Relaxed structures from a DFT study of CH2OH adsorbed on Si-terminated tetragonal MoSi2(112)

They can include metastable forms and reference structures, such as a clean host or a free molecule. Learned potentials proposed many of the starting structures, and made any amorphous part.

A slab (CH3Mo24OSi60), relaxed in rev-vdW-DF2 with the first 48 atoms held:
89
Lattice="12.8556 0 0 -3.222 9.6417 0 0 0 25" pbc="T T F"
Si 3.178 3.18 6
Si 9.606 3.18 6
Si -0.039 6.394 6
Si 6.389 6.394 6
Si 3.172 9.608 6
Si 9.6 9.608 6
Si 5.609 2.397 6.673
Si 12.036 2.397 6.673
Si 2.392 5.611 6.673
Si 8.82 5.611 6.673
Si -0.825 8.825 6.673
Si 5.603 8.825 6.673
Mo 1.581 1.583 7.321
Mo 8.009 1.583 7.321
Mo 4.793 4.797 7.321
Mo 11.22 4.797 7.321
Mo 1.576 8.011 7.321
Mo 8.004 8.011 7.321
Si 3.982 0.769 7.968
Si 10.41 0.769 7.968
Si 0.765 3.983 7.968
Si 7.193 3.983 7.968
Si 3.977 7.197 7.968
Si 10.404 7.197 7.968
Si 3.196 3.199 8.641
Si 9.624 3.199 8.641
Si -0.02 6.413 8.641
Si 6.407 6.413 8.641
Si 3.191 9.627 8.641
Si 9.619 9.627 8.641
Mo 5.597 2.385 9.289
Mo 12.024 2.385 9.289
Mo 2.38 5.599 9.289
Mo 8.808 5.599 9.289
Mo -0.836 8.813 9.289
Mo 5.591 8.813 9.289
Si 1.57 1.571 9.937
Si 7.997 1.571 9.937
Si 4.781 4.785 9.937
Si 11.209 4.785 9.937
Si 1.564 7.999 9.937
Si 7.992 7.999 9.937
Si 4 0.787 10.609
Si 10.428 0.787 10.609
Si 0.784 4.001 10.609
Si 7.212 4.001 10.609
Si 3.995 7.215 10.609
Si 10.423 7.215 10.609
Mo 3.19 3.191 11.264
Mo 9.616 3.189 11.263
Mo -0.027 6.403 11.264
Mo 6.409 6.4 11.256
Mo 3.18 9.623 11.259
Mo 9.613 9.617 11.261
Si 5.604 2.408 11.844
Si 12.033 2.404 11.847
Si 8.816 5.619 11.846
Si -0.826 8.833 11.844
Si 5.607 8.831 11.843
Si 2.397 5.613 11.865
Si 1.594 1.567 12.726
Si 8.017 1.566 12.724
Si 11.232 4.782 12.726
Si 1.595 7.988 12.735
Si 8.015 7.997 12.731
Si 4.788 4.796 12.76
Mo 4.019 7.229 13.144
Mo 4.024 0.811 13.173
Mo 10.451 0.807 13.173
Mo 0.801 4.014 13.162
Mo 7.232 4.019 13.169
Mo -2.404 7.234 13.168
Si 9.645 3.14 13.862
Si 3.198 3.162 13.854
Si 0.024 6.34 13.863
Si 6.426 6.358 13.858
Si 3.211 9.556 13.862
Si 9.644 9.567 13.859
Si -0.576 2.287 14.314
Si 5.831 2.286 14.309
Si 9.052 5.5 14.312
Si -0.57 8.697 14.306
Si 5.785 8.724 14.304
Si 2.622 5.498 14.461
H 2.966 7.614 16.248
C 2.605 5.691 16.382
H 1.792 5.086 16.81
H 3.569 5.305 16.772
O 2.371 7.042 16.774

A slab (CH3Mo24OSi60), relaxed in rev-vdW-DF2 with the first 48 atoms held:
89
Lattice="12.8556 0 0 -3.222 9.6417 0 0 0 25" pbc="T T F"
Si 3.178 3.18 6
Si 9.606 3.18 6
Si -0.039 6.394 6
Si 6.389 6.394 6
Si 3.172 9.608 6
Si 9.6 9.608 6
Si 5.609 2.397 6.673
Si 12.036 2.397 6.673
Si 2.392 5.611 6.673
Si 8.82 5.611 6.673
Si -0.825 8.825 6.673
Si 5.603 8.825 6.673
Mo 1.581 1.583 7.321
Mo 8.009 1.583 7.321
Mo 4.793 4.797 7.321
Mo 11.22 4.797 7.321
Mo 1.576 8.011 7.321
Mo 8.004 8.011 7.321
Si 3.982 0.769 7.968
Si 10.41 0.769 7.968
Si 0.765 3.983 7.968
Si 7.193 3.983 7.968
Si 3.977 7.197 7.968
Si 10.404 7.197 7.968
Si 3.196 3.199 8.641
Si 9.624 3.199 8.641
Si -0.02 6.413 8.641
Si 6.407 6.413 8.641
Si 3.191 9.627 8.641
Si 9.619 9.627 8.641
Mo 5.597 2.385 9.289
Mo 12.024 2.385 9.289
Mo 2.38 5.599 9.289
Mo 8.808 5.599 9.289
Mo -0.836 8.813 9.289
Mo 5.591 8.813 9.289
Si 1.57 1.571 9.937
Si 7.997 1.571 9.937
Si 4.781 4.785 9.937
Si 11.209 4.785 9.937
Si 1.564 7.999 9.937
Si 7.992 7.999 9.937
Si 4 0.787 10.609
Si 10.428 0.787 10.609
Si 0.784 4.001 10.609
Si 7.212 4.001 10.609
Si 3.995 7.215 10.609
Si 10.423 7.215 10.609
Mo 3.186 3.195 11.259
Mo 9.618 3.19 11.261
Mo -0.027 6.404 11.26
Mo 6.399 6.403 11.262
Mo 3.192 9.615 11.256
Mo 9.612 9.617 11.264
Si 5.614 2.403 11.843
Si 12.037 2.404 11.845
Si 2.388 5.621 11.844
Si 8.816 5.619 11.847
Si 5.599 8.833 11.847
Si -0.82 8.826 11.867
Si 1.602 1.56 12.737
Si 8.018 1.57 12.735
Si 4.799 4.781 12.726
Si 11.235 4.782 12.722
Si 8.013 7.995 12.728
Si 1.572 8.007 12.757
Mo 4.025 0.801 13.146
Mo 10.455 0.806 13.166
Mo 0.808 4.023 13.173
Mo 7.235 4.022 13.175
Mo -2.413 7.231 13.165
Mo 4.013 7.233 13.169
Si 3.216 3.132 13.863
Si 9.651 3.138 13.858
Si -0.022 6.371 13.855
Si 6.427 6.356 13.862
Si 3.208 9.577 13.857
Si 9.658 9.555 13.859
Si -0.574 2.272 14.31
Si 5.772 2.312 14.303
Si 2.599 5.511 14.311
Si 9.072 5.495 14.311
Si 5.827 8.72 14.314
Si -0.565 8.712 14.464
H -2.031 7.157 16.323
C -0.697 8.602 16.387
H -1.287 9.47 16.744
O -1.225 7.361 16.841
H 0.318 8.691 16.806

A slab (CH3Mo24OSi60), relaxed in rev-vdW-DF2 with the first 48 atoms held:
89
Lattice="12.8556 0 0 -3.222 9.6417 0 0 0 25" pbc="T T F"
Si 3.178 3.18 6
Si 9.606 3.18 6
Si -0.039 6.394 6
Si 6.389 6.394 6
Si 3.172 9.608 6
Si 9.6 9.608 6
Si 5.609 2.397 6.673
Si 12.036 2.397 6.673
Si 2.392 5.611 6.673
Si 8.82 5.611 6.673
Si -0.825 8.825 6.673
Si 5.603 8.825 6.673
Mo 1.581 1.583 7.321
Mo 8.009 1.583 7.321
Mo 4.793 4.797 7.321
Mo 11.22 4.797 7.321
Mo 1.576 8.011 7.321
Mo 8.004 8.011 7.321
Si 3.982 0.769 7.968
Si 10.41 0.769 7.968
Si 0.765 3.983 7.968
Si 7.193 3.983 7.968
Si 3.977 7.197 7.968
Si 10.404 7.197 7.968
Si 3.196 3.199 8.641
Si 9.624 3.199 8.641
Si -0.02 6.413 8.641
Si 6.407 6.413 8.641
Si 3.191 9.627 8.641
Si 9.619 9.627 8.641
Mo 5.597 2.385 9.289
Mo 12.024 2.385 9.289
Mo 2.38 5.599 9.289
Mo 8.808 5.599 9.289
Mo -0.836 8.813 9.289
Mo 5.591 8.813 9.289
Si 1.57 1.571 9.937
Si 7.997 1.571 9.937
Si 4.781 4.785 9.937
Si 11.209 4.785 9.937
Si 1.564 7.999 9.937
Si 7.992 7.999 9.937
Si 4 0.787 10.609
Si 10.428 0.787 10.609
Si 0.784 4.001 10.609
Si 7.212 4.001 10.609
Si 3.995 7.215 10.609
Si 10.423 7.215 10.609
Mo 3.189 3.19 11.26
Mo 9.615 3.189 11.262
Mo -0.027 6.403 11.263
Mo 6.408 6.401 11.255
Mo 3.18 9.623 11.259
Mo 9.613 9.618 11.261
Si 5.604 2.407 11.844
Si 12.033 2.405 11.847
Si 8.816 5.619 11.847
Si -0.824 8.832 11.845
Si 5.609 8.831 11.843
Si 2.396 5.612 11.867
Si 1.595 1.568 12.722
Si 8.016 1.568 12.726
Si 11.23 4.782 12.727
Si 1.597 7.988 12.737
Si 8.013 7.998 12.735
Si 4.789 4.793 12.756
Mo 4.019 7.229 13.146
Mo 4.024 0.81 13.173
Mo 10.452 0.808 13.175
Mo 0.803 4.016 13.166
Mo 7.23 4.019 13.169
Mo -2.406 7.234 13.165
Si 9.644 3.143 13.861
Si 3.195 3.157 13.855
Si 0.018 6.341 13.859
Si 6.425 6.364 13.857
Si 3.211 9.56 13.863
Si 9.646 9.567 13.858
Si -0.571 2.284 14.312
Si 5.815 2.297 14.311
Si 9.041 5.508 14.314
Si -0.579 8.7 14.31
Si 5.766 8.74 14.303
Si 2.652 5.497 14.465
H 1.183 3.947 16.327
C 2.517 5.392 16.388
H 1.923 6.259 16.741
O 1.989 4.152 16.845
H 3.53 5.484 16.81

A slab (CH3Mo24OSi60), relaxed in rev-vdW-DF2 with the first 48 atoms held:
89
Lattice="12.8556 0 0 -3.222 9.6417 0 0 0 25" pbc="T T F"
Si 3.178 3.18 6
Si 9.606 3.18 6
Si -0.039 6.394 6
Si 6.389 6.394 6
Si 3.172 9.608 6
Si 9.6 9.608 6
Si 5.609 2.397 6.673
Si 12.036 2.397 6.673
Si 2.392 5.611 6.673
Si 8.82 5.611 6.673
Si -0.825 8.825 6.673
Si 5.603 8.825 6.673
Mo 1.581 1.583 7.321
Mo 8.009 1.583 7.321
Mo 4.793 4.797 7.321
Mo 11.22 4.797 7.321
Mo 1.576 8.011 7.321
Mo 8.004 8.011 7.321
Si 3.982 0.769 7.968
Si 10.41 0.769 7.968
Si 0.765 3.983 7.968
Si 7.193 3.983 7.968
Si 3.977 7.197 7.968
Si 10.404 7.197 7.968
Si 3.196 3.199 8.641
Si 9.624 3.199 8.641
Si -0.02 6.413 8.641
Si 6.407 6.413 8.641
Si 3.191 9.627 8.641
Si 9.619 9.627 8.641
Mo 5.597 2.385 9.289
Mo 12.024 2.385 9.289
Mo 2.38 5.599 9.289
Mo 8.808 5.599 9.289
Mo -0.836 8.813 9.289
Mo 5.591 8.813 9.289
Si 1.57 1.571 9.937
Si 7.997 1.571 9.937
Si 4.781 4.785 9.937
Si 11.209 4.785 9.937
Si 1.564 7.999 9.937
Si 7.992 7.999 9.937
Si 4 0.787 10.609
Si 10.428 0.787 10.609
Si 0.784 4.001 10.609
Si 7.212 4.001 10.609
Si 3.995 7.215 10.609
Si 10.423 7.215 10.609
Mo 3.189 3.19 11.261
Mo 9.624 3.188 11.255
Mo -0.027 6.404 11.261
Mo 6.397 6.41 11.257
Mo 3.183 9.619 11.262
Mo 9.611 9.617 11.261
Si 12.032 2.405 11.846
Si 2.393 5.617 11.846
Si 8.825 5.617 11.843
Si -0.828 8.831 11.845
Si 5.601 8.833 11.844
Si 5.617 2.397 11.861
Si 1.589 1.571 12.725
Si 4.807 4.78 12.742
Si 11.226 4.787 12.737
Si 1.587 8.001 12.732
Si 8.005 8 12.733
Si 8.002 1.586 12.77
Mo 7.232 4.017 13.147
Mo 4.016 0.804 13.163
Mo 10.447 0.805 13.166
Mo 0.811 4.021 13.168
Mo -2.41 7.236 13.175
Mo 4.016 7.235 13.172
Si 3.219 3.146 13.859
Si 9.637 3.161 13.857
Si 0.001 6.37 13.854
Si 6.421 6.371 13.858
Si 3.185 9.629 13.853
Si 9.636 9.58 13.859
Si -0.62 2.309 14.317
Si 2.575 5.537 14.319
Si 8.947 5.552 14.309
Si -0.619 8.747 14.315
Si 5.747 8.78 14.316
Si 5.704 2.42 14.463
H 3.995 1.127 16.311
C 5.487 2.41 16.385
H 5.583 3.447 16.745
H 6.322 1.823 16.819
O 4.216 1.937 16.815
